Relaxed crystal structures

Li2BaGeS4 (I-42m), relaxed in r2SCAN+rVV10:
{"group": "I-42m", "cell": {"a": 6.643, "c": 8.069}, "sites": [["Ba", "2a", 0, 0, 0], ["Ge", "2b", 0, 0, 0.5], ["Li", "4d", 0, 0.5, 0.25], ["S", "8i", 0.1924, 0.1924, 0.3407]]}

BaGa2GeS6 (P1), no spin, relaxed in r2SCAN+rVV10:
{"group": "P1", "cell": {"a": 12.446, "b": 6.264, "c": 6.262, "alpha": 100.54, "beta": 100.55, "gamma": 99.65}, "sites": [["Ba", "1a", 0, 0, 0], ["Ba", "1a", 0.4987, -0.0068, -0.0061], ["Ge", "1a", 0.0966, 0.4549, 0.5989], ["Ga", "1a", 0.596, 0.4709, 0.6015], ["Ga", "1a", 0.3099, 0.1839, 0.457], ["Ge", "1a", 0.8039, 0.1778, 0.4543], ["Ga", "1a", 0.2397, 0.5949, 0.1868], ["Ga", "1a", 0.7303, 0.6048, 0.1809], ["S", "1a", 0.2042, 0.7297, 0.8655], ["S", "1a", 0.7198, 0.736, 0.8679], ["S", "1a", 0.4394, 0.417, 0.737], ["S", "1a", 0.9375, 0.4189, 0.7279], ["S", "1a", 0.3745, 0.8645, 0.4187], ["S", "1a", 0.8721, 0.8711, 0.4251], ["S", "1a", 0.2749, 0.2537, 0.1136], ["S", "1a", 0.7859, 0.27, 0.1282], ["S", "1a", 0.0664, 0.5533, 0.2749], ["S", "1a", 0.5623, 0.5454, 0.2614], ["S", "1a", 0.1379, 0.1248, 0.5524], ["S", "1a", 0.6428, 0.1259, 0.5514]]}

BaGe2S5 (Cm), relaxed in r2SCAN+rVV10:
{"group": "Cm", "cell": {"a": 6.041, "b": 10.521, "c": 6.362, "beta": 106.86}, "sites": [["Ba", "2a", 0, 0, 0], ["Ge", "4b", 0.1246, 0.3347, 0.3605], ["S", "4b", -0.0021, 0.3352, 0.0144], ["S", "4b", 0.0114, 0.1604, 0.5079], ["S", "2a", 0.5284, 0, 0.5434]]}

BaGe2S5 (C2), relaxed in r2SCAN+rVV10:
{"group": "C2", "cell": {"a": 10.355, "b": 5.373, "c": 7.177, "beta": 96.69}, "sites": [["Ba", "2a", 0, 0, 0], ["Ge", "4c", 0.3366, 0.8469, 0.4027], ["S", "4c", 0.3373, 0.0069, 0.1302], ["S", "4c", 0.1724, 0.5765, 0.3419], ["S", "2b", 0, 0.0839, 0.5]]}

Ba2Ge5S12 (P1), relaxed in r2SCAN+rVV10:
{"group": "P1", "cell": {"a": 8.159, "b": 6.111, "c": 9.656, "alpha": 88.14, "beta": 89.15, "gamma": 105.81}, "sites": [["Ba", "1a", 0, 0, 0], ["Ba", "1a", 0.4604, -0.0406, 0.4173], ["Ge", "1a", 0.8596, 0.4392, 0.6788], ["Ge", "1a", 0.4857, 0.1587, 0.9031], ["Ge", "1a", 0.0303, 0.1961, 0.4091], ["Ge", "1a", 0.2689, 0.5883, 0.84], ["Ge", "1a", 0.8033, 0.6092, 0.3274], ["S", "1a", 0.6475, 0.7307, 0.1881], ["S", "1a", 0.1042, 0.7115, 0.6806], ["S", "1a", 0.7581, 0.3883, 0.8961], ["S", "1a", 0.2846, 0.4012, 0.3988], ["S", "1a", 0.5175, 0.8523, 0.7895], ["S", "1a", 0.0617, 0.8642, 0.3303], ["S", "1a", 0.3105, 0.2685, 0.7545], ["S", "1a", 0.8323, 0.2701, 0.2666], ["S", "1a", 0.1485, 0.5503, 0.0373], ["S", "1a", 0.6722, 0.5365, 0.5396], ["S", "1a", 0.3903, 0.1338, 0.1082], ["S", "1a", 0.8833, 0.1032, 0.6151]]}

BaGe2S5 (P31m), relaxed in r2SCAN+rVV10:
{"group": "P31m", "cell": {"a": 6.051, "c": 6.087}, "sites": [["Ba", "1a", 0, 0, 0], ["Ge", "2b", "1/3", "2/3", 0.3558], ["S", "2b", "1/3", "2/3", 0.009], ["S", "3c", 0.3247, 0, 0.511]]}

BaGe3P2S4 (P1), relaxed in r2SCAN+rVV10:
{"group": "P1", "cell": {"a": 6.168, "b": 6.315, "c": 6.36, "alpha": 99.97, "beta": 102.21, "gamma": 99.06}, "sites": [["Ba", "1a", 0, 0, 0], ["Ge", "1a", 0.2169, 0.472, 0.6088], ["Ge", "1a", 0.6178, 0.1817, 0.4326], ["Ge", "1a", 0.4768, 0.5936, 0.1693], ["P", "1a", 0.428, 0.7587, 0.8752], ["S", "1a", 0.8888, 0.4045, 0.7187], ["S", "1a", 0.7435, 0.8645, 0.4279], ["P", "1a", 0.5628, 0.2564, 0.0964], ["S", "1a", 0.1411, 0.5571, 0.2747], ["S", "1a", 0.2923, 0.1297, 0.5457]]}

BaGe2S5 (Cm), relaxed in r2SCAN:
{"group": "Cm", "cell": {"a": 6.082, "b": 10.585, "c": 6.481, "beta": 106.69}, "sites": [["Ba", "2a", 0, 0, 0], ["Ge", "4b", 0.1279, 0.3347, 0.3624], ["S", "4b", 0.003, 0.3356, 0.0226], ["S", "4b", 0.0121, 0.1622, 0.5071], ["S", "2a", 0.5349, 0, 0.5426]]}
